Relaxed point defects in ZnGa4P4S (R3m)

Each is one defect in a periodic cell, named by the atoms that it adds and removes. Nearby atoms may have rearranged, and its site needn't be the most stable one. Unless it was free, the lattice is the bulk crystal's, which may come from another functional.

Zn in place of one S atom (Ga28P28S6Zn8, charge +1, atomic moments summing to 0.5 μB), loosely relaxed in r2SCAN:
70
Lattice="-7.6953 -6.6643 0 1.9238 -9.9965 0 0 -2.2214 15.7264" pbc="T T T"
Zn -3.515 -13.514 0.057
Zn -5.826 -9.672 0.122
Zn -0.29 -6.773 0.124
P -5.79 -16.65 2.291
P -3.876 -13.313 2.304
P -1.934 -9.989 2.294
P -3.869 -6.665 2.296
P -1.941 -3.317 2.296
P -5.793 -9.97 2.372
P -0.036 -6.661 2.377
Ga -5.786 -14.453 3.088
Ga -3.839 -11.09 3.082
Ga -0.005 -11.098 3.084
Ga -1.963 -7.792 3.117
Ga -5.787 -7.733 3.117
Ga -3.835 -4.452 3.085
Ga -0.031 -4.429 3.107
P -3.855 -11.105 5.446
P -0.009 -11.101 5.447
P -5.775 -14.435 5.45
P -5.781 -7.766 5.469
P -1.94 -7.777 5.471
P -3.854 -4.438 5.453
P -0.012 -4.436 5.463
Ga -3.845 -15.546 6.228
Ga -5.774 -12.22 6.218
Ga -1.922 -12.216 6.221
Ga -3.853 -8.892 6.232
Ga 0.003 -8.886 6.222
Ga -1.921 -5.558 6.232
Ga -0.004 -2.218 6.227
P -3.842 -15.554 8.591
P -5.763 -12.227 8.587
P -1.911 -12.221 8.59
P -3.843 -8.89 8.599
P 0.004 -8.888 8.594
P -1.91 -5.559 8.608
P 0.009 -2.225 8.593
Ga -3.83 -13.339 9.347
Ga -5.76 -16.666 9.354
Ga -5.757 -10.013 9.351
Ga -1.91 -10.007 9.36
Ga -3.832 -6.669 9.358
Ga 0.03 -6.68 9.385
Ga -1.905 -3.338 9.358
P -5.747 -16.675 11.726
P -3.817 -13.34 11.716
P -5.748 -10.019 11.729
P -1.906 -10.009 11.743
P -3.827 -6.674 11.738
P -1.895 -3.34 11.737
P 0.044 -6.693 11.78
Ga -1.892 -14.446 12.454
Ga -3.823 -11.136 12.468
Ga 0.034 -11.116 12.474
Ga -5.749 -7.8 12.452
Ga -1.895 -7.792 12.483
Ga 0.032 -4.466 12.471
Ga -5.679 -14.483 12.577
S -1.891 -14.418 14.797
S -3.872 -11.14 14.811
S -0.016 -11.074 14.816
S -5.792 -7.8 14.794
S -1.976 -7.778 14.825
S -0.021 -4.404 14.81
Zn -5.855 -14.391 15.09
Zn -1.936 -12.218 15.715
Zn 1.885 -12.175 15.714
Zn -3.887 -8.928 15.71
Zn -1.893 -5.556 15.717

Zn in place of one S atom (Ga28P28S6Zn8, charge -1, atomic moments summing to 0.6 μB), relaxed in r2SCAN:
70
Lattice="-7.6953 -6.6643 0 1.9238 -9.9965 0 0 -2.2214 15.7264" pbc="T T T"
Zn -0.086 -6.163 0.145
Zn -6.529 -10.424 0.226
P -5.778 -16.671 2.272
P -3.816 -13.373 2.294
P -1.924 -10.013 2.263
P -3.853 -6.722 2.28
P -1.922 -3.366 2.297
P -5.811 -10.013 2.377
P -0.037 -6.685 2.395
Ga -3.84 -11.144 3.027
Ga 0.005 -11.127 3.044
Ga -5.76 -14.462 3.059
Ga -5.781 -7.786 3.081
Ga -1.939 -7.825 3.111
Ga -3.827 -4.505 3.076
Ga -0.01 -4.478 3.181
P -5.765 -14.46 5.443
P -3.84 -11.129 5.421
P 0.012 -11.124 5.421
P -5.777 -7.79 5.454
P -1.943 -7.812 5.479
P -3.832 -4.472 5.452
P -0.013 -4.476 5.519
Ga -3.832 -15.571 6.222
Ga -5.748 -12.247 6.227
Ga -1.899 -12.235 6.193
Ga -3.857 -8.923 6.238
Ga 0.009 -8.912 6.22
Ga 0.007 -2.247 6.226
Ga -1.927 -5.596 6.261
P -3.837 -15.57 8.582
P -5.75 -12.251 8.594
P -1.888 -12.22 8.558
P -3.843 -8.908 8.611
P 0.015 -8.907 8.592
P -1.916 -5.572 8.62
P 0.021 -2.258 8.582
Ga -5.748 -16.708 9.346
Ga -3.792 -13.344 9.331
Ga -5.749 -10.039 9.384
Ga -1.901 -10.018 9.383
Ga -3.836 -6.682 9.379
Ga 0.021 -6.691 9.394
Ga -1.901 -3.342 9.38
P -5.727 -16.692 11.68
P -3.785 -13.341 11.662
P -3.831 -6.681 11.747
P -5.74 -10.042 11.754
P -1.898 -10.017 11.759
P 0.048 -6.706 11.755
P -1.885 -3.323 11.755
Ga -5.641 -14.491 12.501
Ga -1.884 -14.444 12.485
Ga -3.805 -11.162 12.532
Ga 0.063 -11.084 12.535
Ga -5.751 -7.815 12.493
Ga -1.889 -7.794 12.502
Ga 0.026 -4.489 12.501
Zn -5.628 -14.582 14.834
S -1.879 -14.373 14.806
S -3.939 -11.283 14.818
S 0.039 -10.873 14.847
S -5.746 -7.86 14.811
S -2.088 -7.793 14.818
S -0.107 -4.376 14.819
Zn -3.674 -15.661 15.693
Zn -1.897 -12.103 15.653
Zn 1.869 -12.134 15.677
Zn -3.915 -9.104 15.675
Zn -1.994 -5.563 15.687

Zn in place of one P atom (Ga28P27S7Zn8, charge +1), relaxed in r2SCAN:
70
Lattice="-7.6953 -6.6643 0 1.9238 -9.9965 0 0 -2.2214 15.7264" pbc="T T T"
Zn -3.824 -13.353 0.002
Zn -1.882 -10.047 0.015
Zn -1.902 -3.329 0.035
P -3.938 -13.448 2.32
P -5.788 -10.059 2.277
P -2.07 -10.007 2.327
P -3.747 -6.592 2.275
P -0.074 -6.6 2.311
Zn -5.803 -16.663 2.397
P -1.933 -3.177 2.352
Ga -5.634 -7.804 2.861
Ga -3.948 -11.206 3.13
Ga -1.942 -7.776 3.123
Ga -3.856 -4.392 3.122
Ga -0.056 -4.362 3.123
Ga -0.201 -10.955 3.247
Ga -5.958 -14.302 3.25
P -5.841 -7.729 5.327
P -3.899 -11.111 5.486
P -1.966 -7.756 5.484
P -3.879 -4.416 5.485
P -0.041 -4.412 5.485
P -5.837 -14.41 5.564
P -0.073 -11.075 5.564
Ga -3.873 -15.548 6.227
Ga -3.905 -8.866 6.201
Ga -0.02 -2.187 6.229
Ga -5.818 -12.175 6.298
Ga -1.981 -12.215 6.304
Ga -0.063 -8.865 6.33
Ga -1.952 -5.535 6.258
P -3.863 -15.555 8.61
P -3.867 -8.877 8.602
P -1.93 -5.542 8.627
P -0.004 -2.211 8.611
P -5.788 -12.209 8.655
P -1.941 -12.213 8.662
P -0.019 -8.878 8.678
Ga -5.771 -16.669 9.408
Ga -3.854 -13.34 9.402
Ga -5.772 -9.986 9.401
Ga -1.935 -9.996 9.426
Ga -3.846 -6.662 9.381
Ga -0.007 -6.657 9.417
Ga -1.919 -3.326 9.404
P -5.749 -16.679 11.79
P -3.833 -13.349 11.777
P -5.741 -10.007 11.776
P -1.897 -10.006 11.819
P -3.822 -6.669 11.757
P 0.023 -6.675 11.783
P -1.903 -3.341 11.794
Ga -5.741 -14.461 12.524
Ga -1.9 -14.459 12.532
Ga -3.814 -11.132 12.537
Ga -5.727 -7.788 12.503
Ga -1.893 -7.777 12.535
Ga 0.036 -4.461 12.511
Ga 0.047 -11.136 12.585
S -5.734 -14.491 14.84
S -5.646 -7.779 14.825
S 0.059 -4.525 14.839
S -1.901 -14.471 14.86
S -3.797 -11.126 14.858
S -1.842 -7.763 14.851
S 0.116 -11.188 14.952
Zn -7.441 -9.011 15.573
Zn -5.698 -12.292 15.699
Zn -3.724 -8.904 15.695
Zn 0.061 -8.921 15.723

Zn in place of one P atom (Ga28P27S7Zn8, charge +3), loosely relaxed in r2SCAN:
70
Lattice="-7.6953 -6.6643 0 1.9238 -9.9965 0 0 -2.2214 15.7264" pbc="T T T"
P -3.828 -13.35 2.259
P -5.802 -10.033 2.261
P -1.95 -9.997 2.28
P -0.01 -6.664 2.278
P -3.808 -6.623 2.263
P -1.911 -3.36 2.272
Ga -3.875 -11.13 3.09
Ga -1.908 -7.783 3.11
Ga -3.844 -4.436 3.117
Ga -0.005 -4.442 3.126
Ga -5.763 -14.169 3.162
Ga -0.249 -11.258 3.165
Ga -5.488 -7.925 3.153
Zn -5.762 -16.675 3.868
P -5.778 -14.439 5.505
P -3.861 -11.103 5.45
P 0.002 -11.095 5.502
P -5.793 -7.76 5.49
P -1.938 -7.76 5.463
P -0.01 -4.456 5.472
P -3.835 -4.433 5.465
Ga -3.805 -15.519 6.296
Ga -5.771 -12.17 6.291
Ga -1.971 -12.237 6.283
Ga -3.8 -8.913 6.281
Ga -0.038 -8.858 6.302
Ga -1.925 -5.554 6.279
Ga -0.001 -2.268 6.297
P -3.851 -15.542 8.638
P -5.776 -12.221 8.635
P -1.924 -12.206 8.629
P -3.863 -8.878 8.63
P -0.007 -8.88 8.642
P -1.929 -5.548 8.626
P -0.003 -2.216 8.639
Ga -5.767 -16.658 9.398
Ga -3.842 -13.323 9.4
Ga -5.771 -10.002 9.401
Ga -1.928 -9.993 9.397
Ga -3.84 -6.66 9.395
Ga -0.005 -6.66 9.399
Ga -1.921 -3.334 9.395
P -5.769 -16.653 11.77
P -3.846 -13.328 11.765
P -0.003 -13.32 11.768
P -5.771 -9.997 11.771
P -1.937 -9.986 11.767
P -3.842 -6.655 11.764
P -0.002 -6.668 11.765
Ga -5.763 -14.435 12.501
Ga -1.917 -14.438 12.505
Ga -3.843 -11.116 12.504
Ga -0.006 -11.097 12.479
Ga -5.752 -7.771 12.48
Ga -1.917 -7.774 12.507
Ga 0.003 -4.454 12.478
S -1.935 -14.455 14.833
S -5.781 -14.431 14.828
S -3.835 -11.108 14.833
S -0.029 -11.096 14.843
S -5.747 -7.767 14.837
S -1.916 -7.774 14.831
S -0.002 -4.475 14.836
Zn -0.001 -2.228 15.129
Zn -3.874 -15.529 15.661
Zn -1.942 -12.263 15.678
Zn -5.733 -12.22 15.662
Zn -3.811 -8.912 15.664
Zn 0.016 -8.856 15.677
Zn -1.959 -5.567 15.672

Zn in place of one P atom (Ga28P27S7Zn8, charge -1), loosely relaxed in r2SCAN:
70
Lattice="-7.6953 -6.6643 0 1.9238 -9.9965 0 0 -2.2214 15.7264" pbc="T T T"
Zn -3.807 -13.349 0.015
Zn -5.773 -9.931 0.017
Zn -0.006 -6.688 0.024
P -5.775 -16.656 2.288
P -3.833 -13.33 2.327
P -5.775 -9.986 2.322
P -1.934 -9.995 2.304
P -3.837 -6.671 2.298
P -0.007 -6.678 2.324
P -1.923 -3.335 2.288
Ga -5.76 -14.446 3.086
Ga -3.842 -11.112 3.09
Ga 0.001 -11.113 3.065
Ga -5.764 -7.768 3.073
Ga -1.925 -7.781 3.094
Ga -3.826 -4.455 3.084
Ga 0.003 -4.46 3.065
P -0.016 -11.116 5.437
P -5.786 -7.778 5.433
P 0 -4.473 5.423
P -5.777 -14.451 5.456
P -3.853 -11.111 5.463
P -1.944 -7.781 5.454
P -3.84 -4.452 5.453
Ga -3.837 -15.563 6.224
Ga -5.768 -12.234 6.237
Ga -1.924 -12.236 6.242
Ga -3.862 -8.89 6.228
Ga -0.014 -8.896 6.219
Ga -1.91 -5.563 6.242
Ga -0.004 -2.259 6.167
P -0.015 -2.292 8.496
P -3.874 -15.594 8.575
P -5.782 -12.237 8.613
P -1.956 -12.245 8.62
P -3.873 -8.889 8.593
P -0.019 -8.918 8.568
P -1.914 -5.571 8.618
Ga -5.807 -16.784 9.324
Ga -3.877 -13.397 9.393
Ga -5.79 -10.003 9.384
Ga -1.943 -10.007 9.363
Ga -3.849 -6.669 9.376
Ga 0.017 -6.718 9.401
Ga -1.918 -3.336 9.374
Zn -5.689 -16.715 11.638
P -2.059 -9.976 11.736
P -3.733 -6.6 11.746
P -3.929 -13.435 11.784
P 0.029 -13.182 11.755
P -5.78 -9.932 11.765
P 0.055 -6.657 11.791
Ga -1.887 -14.369 12.49
Ga -3.943 -11.171 12.497
Ga -0.072 -10.859 12.484
Ga -1.885 -7.748 12.496
Ga -5.673 -7.619 12.522
Ga -0.003 -4.382 12.501
Ga -5.848 -14.591 12.742
S -1.913 -14.423 14.829
S -3.849 -11.108 14.829
S -0.012 -11.085 14.832
S -1.894 -7.769 14.83
S 0 -4.412 14.835
S -5.704 -7.771 14.872
S -5.767 -14.402 15.012
Zn -5.748 -18.837 15.69
Zn -1.92 -12.214 15.714
Zn -3.807 -8.887 15.712
Zn -1.915 -5.544 15.697

Zn in place of one P atom (Ga28P27S7Zn8, charge -3), loosely relaxed in r2SCAN:
70
Lattice="-7.6953 -6.6643 0 1.9238 -9.9965 0 0 -2.2214 15.7264" pbc="T T T"
P -5.778 -16.66 2.306
P -3.849 -13.325 2.308
P -5.778 -9.98 2.313
P -1.943 -10.007 2.313
P -3.839 -6.669 2.305
P -0.003 -6.668 2.285
P -1.923 -3.328 2.264
Ga -5.768 -14.441 3.084
Ga -3.853 -11.112 3.095
Ga 0.001 -11.115 3.08
Ga -5.766 -7.769 3.096
Ga -1.918 -7.779 3.079
Ga 0.001 -4.455 3.066
Ga -3.83 -4.443 3.064
P -1.944 -7.774 5.44
P 0 -4.461 5.433
P -3.832 -4.43 5.428
P -5.772 -14.438 5.453
P -3.857 -11.107 5.463
P -0.007 -11.105 5.45
P -5.78 -7.765 5.46
Ga -3.817 -15.532 6.239
Ga -1.919 -12.218 6.249
Ga -0.013 -8.875 6.236
Ga -1.919 -5.558 6.244
Ga 0.001 -2.249 6.236
Ga -5.768 -12.229 6.259
Ga -3.854 -8.888 6.253
P -3.848 -15.55 8.567
P -5.774 -12.222 8.617
P -1.926 -12.207 8.608
P -3.857 -8.891 8.611
P -0.002 -8.878 8.565
P -1.931 -5.553 8.608
P -0.013 -2.221 8.564
Ga -3.835 -13.352 9.408
Ga -5.795 -9.991 9.408
Ga -1.901 -9.981 9.409
Ga -3.86 -6.666 9.406
Ga 0.003 -6.678 9.413
Ga -1.914 -3.327 9.407
Ga -5.769 -16.663 9.464
Zn -5.772 -16.661 11.755
P -3.83 -13.306 11.771
P -0.077 -13.332 11.771
P -5.765 -10.016 11.77
P -1.94 -9.987 11.772
P -3.824 -6.733 11.771
P 0.042 -6.601 11.777
Ga -1.852 -7.761 12.45
Ga -5.741 -14.519 12.489
Ga -1.943 -14.512 12.456
Ga -3.837 -11.106 12.464
Ga 0.068 -11.079 12.485
Ga -5.841 -7.753 12.502
Ga -0.037 -4.396 12.45
S -1.95 -14.463 14.824
S -3.848 -11.095 14.83
S -1.9 -7.769 14.816
S -0.003 -4.414 14.821
S -5.774 -14.379 14.907
S -0.061 -11.141 14.903
S -5.732 -7.802 14.912
Zn -3.88 -15.566 15.7
Zn -5.773 -12.19 15.712
Zn -1.948 -12.243 15.713
Zn 1.91 -12.187 15.698
Zn -3.82 -8.886 15.707
Zn 0.027 -8.904 15.674
Zn -1.921 -5.543 15.657

Zn in place of one P atom (Ga28P27S7Zn8, charge +2, atomic moments summing to 0.6 μB), relaxed in r2SCAN:
70
Lattice="-7.6953 -6.6643 0 1.9238 -9.9965 0 0 -2.2214 15.7264" pbc="T T T"
P -3.849 -13.371 2.298
P -5.795 -10.025 2.301
P -2.017 -9.996 2.306
P -3.76 -6.624 2.297
P -0.026 -6.629 2.313
P -1.928 -3.294 2.309
Zn -5.747 -16.702 2.551
Ga -3.911 -11.137 3.143
Ga -5.555 -7.842 3.129
Ga -1.908 -7.782 3.144
Ga -3.841 -4.433 3.141
Ga -0.026 -4.389 3.148
Ga -5.809 -14.156 3.22
Ga -0.244 -11.145 3.186
P -5.774 -14.446 5.519
P -3.855 -11.115 5.494
P -0.008 -11.098 5.506
P -5.77 -7.779 5.479
P -1.928 -7.776 5.495
P -3.843 -4.44 5.49
P -0.009 -4.447 5.494
Ga -3.823 -15.563 6.266
Ga -5.774 -12.198 6.293
Ga -1.934 -12.233 6.285
Ga -3.835 -8.897 6.277
Ga -0.013 -8.883 6.289
Ga -1.923 -5.559 6.279
Ga 0.008 -2.231 6.26
P -3.853 -15.553 8.629
P -5.776 -12.227 8.648
P -1.921 -12.217 8.643
P -3.849 -8.888 8.641
P -0.003 -8.886 8.645
P -1.926 -5.555 8.639
P 0.001 -2.221 8.626
Ga -5.766 -16.669 9.401
Ga -3.84 -13.338 9.4
Ga -5.768 -10.003 9.4
Ga -1.918 -10.003 9.41
Ga -3.844 -6.667 9.399
Ga -0.002 -6.668 9.409
Ga -1.913 -3.337 9.401
P -5.768 -16.664 11.784
P -3.846 -13.335 11.773
P -5.769 -10.001 11.779
P -1.931 -9.994 11.788
P -3.84 -6.663 11.776
P 0.006 -6.671 11.783
P -1.923 -3.33 11.785
Ga -5.757 -14.446 12.523
Ga -1.918 -14.446 12.521
Ga -3.843 -11.121 12.52
Ga 0 -11.108 12.512
Ga -5.752 -7.78 12.502
Ga -1.911 -7.778 12.525
Ga 0.009 -4.454 12.502
S -5.772 -14.436 14.849
S -3.84 -11.102 14.846
S -1.903 -7.766 14.847
S -1.934 -14.46 14.851
S -0.03 -11.101 14.88
S -5.737 -7.773 14.862
S 0.009 -4.473 14.861
Zn 0.006 -2.228 15.253
Zn -3.869 -15.534 15.706
Zn -1.96 -12.266 15.716
Zn -5.726 -12.229 15.714
Zn -3.788 -8.907 15.711
Zn 0.022 -8.852 15.72
Zn -1.95 -5.563 15.716

Zn in place of one P atom (Ga28P27S7Zn8, charge -2, atomic moments summing to 0.6 μB), loosely relaxed in r2SCAN:
70
Lattice="-7.6953 -6.6643 0 1.9238 -9.9965 0 0 -2.2214 15.7264" pbc="T T T"
P -5.777 -16.66 2.304
P -3.842 -13.325 2.312
P -5.775 -9.986 2.309
P -1.942 -10.004 2.308
P -3.839 -6.671 2.303
P -0.006 -6.671 2.31
P -1.922 -3.332 2.27
Ga -5.763 -14.442 3.085
Ga -3.851 -11.113 3.096
Ga -0.001 -11.116 3.072
Ga -5.765 -7.772 3.084
Ga -1.923 -7.782 3.085
Ga 0.003 -4.454 3.067
Ga -3.829 -4.447 3.068
P -0.01 -11.107 5.443
P -5.783 -7.77 5.446
P -1.946 -7.774 5.444
P -0.001 -4.464 5.43
P -3.835 -4.439 5.435
P -5.774 -14.442 5.453
P -3.856 -11.108 5.468
Ga -3.824 -15.544 6.228
Ga -1.92 -12.226 6.244
Ga -3.858 -8.886 6.243
Ga -0.016 -8.881 6.223
Ga -1.917 -5.557 6.243
Ga -0.001 -2.25 6.206
Ga -5.77 -12.231 6.25
P -0.012 -2.242 8.535
P -3.855 -15.568 8.562
P -5.773 -12.226 8.618
P -1.937 -12.225 8.613
P -3.862 -8.891 8.606
P -0.013 -8.895 8.558
P -1.921 -5.557 8.614
Ga -5.783 -16.702 9.394
Ga -3.849 -13.374 9.398
Ga -5.793 -9.993 9.397
Ga -1.918 -9.996 9.387
Ga -3.852 -6.666 9.388
Ga 0.011 -6.697 9.4
Ga -1.911 -3.325 9.392
Zn -5.738 -16.693 11.695
P -3.878 -13.385 11.776
P -0.019 -13.252 11.768
P -5.77 -9.976 11.77
P -1.998 -9.993 11.76
P -3.784 -6.67 11.758
P 0.037 -6.626 11.778
Ga -1.905 -14.445 12.471
Ga -3.894 -11.154 12.476
Ga -0.005 -10.966 12.518
Ga -1.875 -7.762 12.471
Ga -5.766 -7.689 12.519
Ga -0.019 -4.387 12.477
Ga -5.812 -14.544 12.609
S -1.929 -14.441 14.821
S -3.849 -11.106 14.824
S -1.899 -7.773 14.82
S -0.001 -4.416 14.827
S -5.772 -14.402 14.944
S -0.036 -11.116 14.889
S -5.715 -7.792 14.9
Zn -5.759 -18.848 15.703
Zn -3.839 -15.57 15.714
Zn -5.772 -12.181 15.717
Zn -1.937 -12.23 15.713
Zn -3.814 -8.892 15.712
Zn 0.007 -8.901 15.72
Zn -1.919 -5.547 15.671

Zn in place of one Ga atom (Ga27P28S7Zn8, charge -1), relaxed in r2SCAN:
70
Lattice="-7.6953 -6.6643 0 1.9238 -9.9965 0 0 -2.2214 15.7264" pbc="T T T"
P -5.776 -16.655 2.296
P -3.849 -13.329 2.3
P -5.775 -9.986 2.304
P -1.93 -9.996 2.303
P -3.852 -6.664 2.296
P -0.009 -6.666 2.304
P -1.928 -3.333 2.3
Ga -5.769 -14.439 3.078
Ga -3.848 -11.112 3.076
Ga 0.006 -11.109 3.072
Ga -5.769 -7.773 3.08
Ga -1.923 -7.777 3.079
Ga -3.846 -4.446 3.076
Ga 0.008 -4.448 3.075
P -0.003 -11.103 5.449
P -5.777 -14.437 5.455
P -3.851 -11.101 5.454
P -5.778 -7.768 5.456
P -1.93 -7.774 5.455
P -3.852 -4.439 5.451
P -0.005 -4.443 5.452
Ga -3.844 -15.549 6.24
Ga -5.768 -12.22 6.237
Ga -1.919 -12.218 6.231
Ga -3.846 -8.886 6.237
Ga 0.003 -8.887 6.238
Ga -1.923 -5.553 6.233
Ga 0.004 -2.226 6.231
P -3.857 -15.543 8.61
P -5.776 -12.224 8.607
P -1.925 -12.212 8.601
P -3.852 -8.884 8.61
P 0.001 -8.88 8.608
P -1.928 -5.554 8.601
P 0 -2.221 8.6
Ga -5.767 -16.671 9.413
Ga -3.836 -13.324 9.414
Ga -5.769 -10.007 9.389
Ga -1.913 -9.997 9.39
Ga -3.848 -6.662 9.39
Ga -0.004 -6.663 9.416
Ga -1.919 -3.335 9.381
P -5.774 -16.652 11.765
P -3.855 -13.329 11.764
P -5.767 -10.009 11.763
P -1.915 -9.981 11.765
P -3.868 -6.662 11.764
P 0.006 -6.665 11.769
P -1.926 -3.331 11.755
Zn -5.765 -14.443 12.529
Ga -1.932 -14.425 12.499
Ga -3.821 -11.129 12.497
Ga 0.027 -11.108 12.496
Ga -5.797 -7.784 12.5
Ga -1.911 -7.749 12.5
Ga -0.002 -4.463 12.499
S -1.935 -14.44 14.833
S -3.849 -11.105 14.831
S -0.01 -11.106 14.83
S -5.778 -7.772 14.833
S -1.929 -7.768 14.833
S 0 -4.442 14.833
S -5.788 -14.436 14.867
Zn -3.889 -15.535 15.705
Zn -5.766 -12.246 15.709
Zn -1.924 -12.22 15.708
Zn 1.917 -12.216 15.7
Zn -3.851 -8.888 15.701
Zn 0.015 -8.873 15.708
Zn -1.929 -5.548 15.704

Ga in place of one S atom (Ga29P28S6Zn7, charge +1), loosely relaxed in r2SCAN:
70
Lattice="-7.6953 -6.6643 0 1.9238 -9.9965 0 0 -2.2214 15.7264" pbc="T T T"
Zn -3.507 -13.505 0.051
Zn -5.905 -9.733 0.178
Zn -0.314 -6.67 0.183
P -5.794 -16.648 2.299
P -3.92 -13.288 2.292
P -1.939 -9.968 2.303
P -3.887 -6.652 2.293
P -1.952 -3.31 2.298
P -5.808 -9.953 2.418
P -0.059 -6.652 2.42
Ga -5.806 -14.453 3.099
Ga -3.85 -11.07 3.092
Ga -0.014 -11.088 3.086
Ga -1.986 -7.777 3.141
Ga -5.795 -7.725 3.142
Ga -3.863 -4.43 3.061
Ga -0.041 -4.419 3.133
P 0.002 -11.096 5.444
P -3.861 -4.428 5.436
P -5.775 -14.433 5.463
P -3.855 -11.107 5.456
P -5.781 -7.762 5.49
P -1.95 -7.771 5.495
P -0.023 -4.439 5.48
Ga -3.839 -15.542 6.23
Ga -5.776 -12.218 6.224
Ga -1.909 -12.209 6.206
Ga -3.855 -8.898 6.247
Ga 0 -8.886 6.226
Ga -1.934 -5.549 6.243
Ga -0.002 -2.224 6.227
P -3.823 -15.563 8.589
P -5.751 -12.236 8.594
P -1.886 -12.22 8.57
P -3.832 -8.907 8.612
P 0.017 -8.898 8.599
P -1.9 -5.571 8.621
P 0.021 -2.256 8.582
Ga -5.741 -16.704 9.313
Ga -3.795 -13.339 9.314
Ga -5.744 -10.027 9.362
Ga -1.894 -10.016 9.368
Ga -3.82 -6.686 9.363
Ga 0.043 -6.692 9.39
Ga -1.893 -3.347 9.365
P -5.726 -16.715 11.663
P -3.776 -13.344 11.666
P -5.743 -10.036 11.742
P -3.801 -6.689 11.744
P -1.901 -10.025 11.755
P 0.105 -6.737 11.794
P -1.869 -3.345 11.754
Ga -1.87 -14.456 12.446
Ga -5.731 -7.812 12.442
Ga -5.564 -14.562 12.51
Ga -3.819 -11.158 12.479
Ga 0.051 -11.106 12.479
Ga -1.864 -7.805 12.477
Ga 0.047 -4.501 12.48
S -1.891 -14.388 14.79
S -3.918 -11.187 14.826
S 0 -10.988 14.825
S -5.798 -7.792 14.787
S -2.018 -7.774 14.819
S -0.046 -4.384 14.819
Ga -5.99 -14.312 14.85
Zn -1.927 -12.186 15.723
Zn 1.875 -12.149 15.721
Zn -3.908 -8.948 15.706
Zn -1.923 -5.549 15.719

Ga in place of one S atom (Ga29P28S6Zn7, charge +3), relaxed in r2SCAN:
70
Lattice="-7.6953 -6.6643 0 1.9238 -9.9965 0 0 -2.2214 15.7264" pbc="T T T"
Zn -3.425 -13.574 0.058
Zn -5.775 -9.525 0.056
Zn -0.401 -6.883 0.06
Ga -5.766 -12.219 0.684
P -5.785 -16.677 2.278
P -3.865 -13.319 2.307
P -5.779 -10.012 2.307
P -1.907 -9.999 2.276
P -3.851 -6.672 2.259
P 0.015 -6.653 2.313
P -1.94 -3.32 2.286
Ga -5.764 -14.508 3.122
Ga -3.792 -11.077 3.117
Ga 0.003 -11.113 3.099
Ga -1.972 -7.812 3.1
Ga -5.77 -7.712 3.105
Ga -3.786 -4.49 3.105
Ga -0.051 -4.414 3.126
P -0.005 -11.109 5.446
P -5.778 -7.78 5.447
P -1.924 -7.77 5.443
P -3.856 -4.44 5.448
P -5.777 -14.445 5.461
P -3.849 -11.104 5.457
P -0.004 -4.446 5.462
Ga -3.843 -15.557 6.22
Ga -5.766 -12.226 6.211
Ga -1.916 -12.219 6.221
Ga -3.842 -8.884 6.215
Ga -0.001 -8.897 6.217
Ga -1.923 -5.556 6.22
Ga -0.003 -2.224 6.217
P -3.854 -15.554 8.588
P -5.772 -12.218 8.579
P -1.919 -12.216 8.588
P -3.846 -8.883 8.578
P -0.007 -8.881 8.586
P -1.933 -5.547 8.585
P 0.005 -2.23 8.583
Ga -5.773 -16.673 9.319
Ga -3.84 -13.331 9.32
Ga -5.757 -10.001 9.334
Ga -1.922 -9.999 9.338
Ga -3.843 -6.67 9.333
Ga 0 -6.66 9.322
Ga -1.914 -3.332 9.343
P -5.772 -16.697 11.736
P -3.815 -13.314 11.737
P -5.771 -9.99 11.717
P -1.93 -9.997 11.72
P -3.843 -6.663 11.717
P -0.031 -6.645 11.742
P -1.923 -3.324 11.725
Ga -5.766 -14.444 12.112
Ga -1.892 -14.462 12.461
Ga -3.853 -11.091 12.458
Ga -0.022 -11.111 12.465
Ga -5.737 -7.779 12.461
Ga -1.934 -7.798 12.463
Ga 0.015 -4.418 12.458
S -1.88 -14.432 14.796
S -3.816 -11.109 14.793
S -0.015 -11.127 14.799
S -5.789 -7.815 14.796
S -1.956 -7.751 14.799
S -0.021 -4.412 14.793
Zn -1.923 -12.246 15.705
Zn 1.891 -12.195 15.708
Zn -3.853 -8.897 15.675
Zn -1.889 -5.545 15.713

Ga in place of one S atom (Ga29P28S6Zn7, charge -1, atomic moments summing to 1.1 μB), loosely relaxed in r2SCAN:
70
Lattice="-7.6953 -6.6643 0 1.9238 -9.9965 0 0 -2.2214 15.7264" pbc="T T T"
Zn -5.841 -9.917 0.054
Zn -0.106 -6.638 0.056
P -5.789 -16.636 2.294
P -3.848 -13.327 2.312
P -1.947 -9.993 2.296
P -3.869 -6.667 2.305
P -1.939 -3.319 2.295
P -5.797 -9.943 2.361
P -0.058 -6.672 2.363
Ga -5.786 -14.425 3.071
Ga -3.865 -11.1 3.067
Ga -0.003 -11.095 3.063
Ga -1.955 -7.79 3.115
Ga -5.789 -7.741 3.116
Ga -3.842 -4.447 3.082
Ga -0.013 -4.44 3.08
P -3.852 -11.101 5.449
P 0.001 -11.098 5.437
P -5.775 -14.435 5.452
P -5.783 -7.754 5.48
P -1.95 -7.785 5.48
P -3.844 -4.439 5.456
P -0.012 -4.445 5.452
Ga -3.84 -15.538 6.24
Ga -5.771 -12.219 6.224
Ga -1.91 -12.212 6.21
Ga 0.002 -8.884 6.227
Ga -1.921 -5.56 6.235
Ga 0.001 -2.232 6.22
Ga -3.861 -8.893 6.251
P -3.845 -15.55 8.6
P -5.755 -12.238 8.592
P -1.892 -12.211 8.573
P -3.843 -8.898 8.619
P 0.013 -8.888 8.597
P -1.918 -5.561 8.602
P 0.015 -2.244 8.582
Ga -5.757 -16.693 9.363
Ga -3.798 -13.326 9.357
Ga -5.754 -10.028 9.378
Ga -1.897 -10.007 9.384
Ga -3.838 -6.671 9.378
Ga 0.017 -6.672 9.399
Ga -1.901 -3.342 9.374
P -5.74 -16.685 11.704
P -3.806 -13.337 11.695
P -5.745 -10.031 11.749
P -3.832 -6.676 11.75
P -1.889 -3.343 11.747
P -1.898 -10.008 11.76
P 0.047 -6.697 11.756
Ga -1.896 -14.44 12.485
Ga -3.812 -11.146 12.509
Ga 0.049 -11.114 12.509
Ga -5.757 -7.807 12.492
Ga -1.884 -7.781 12.51
Ga 0.031 -4.485 12.511
Ga -5.657 -14.497 12.595
S -1.895 -14.429 14.811
S -3.866 -11.106 14.83
S -0.047 -11.087 14.832
S -5.788 -7.801 14.816
S -1.996 -7.766 14.833
S -0.032 -4.381 14.834
Ga -5.83 -14.407 14.955
Zn -3.767 -15.59 15.707
Zn -1.954 -12.22 15.7
Zn 1.877 -12.163 15.7
Zn -3.884 -8.912 15.706
Zn -1.914 -5.549 15.701
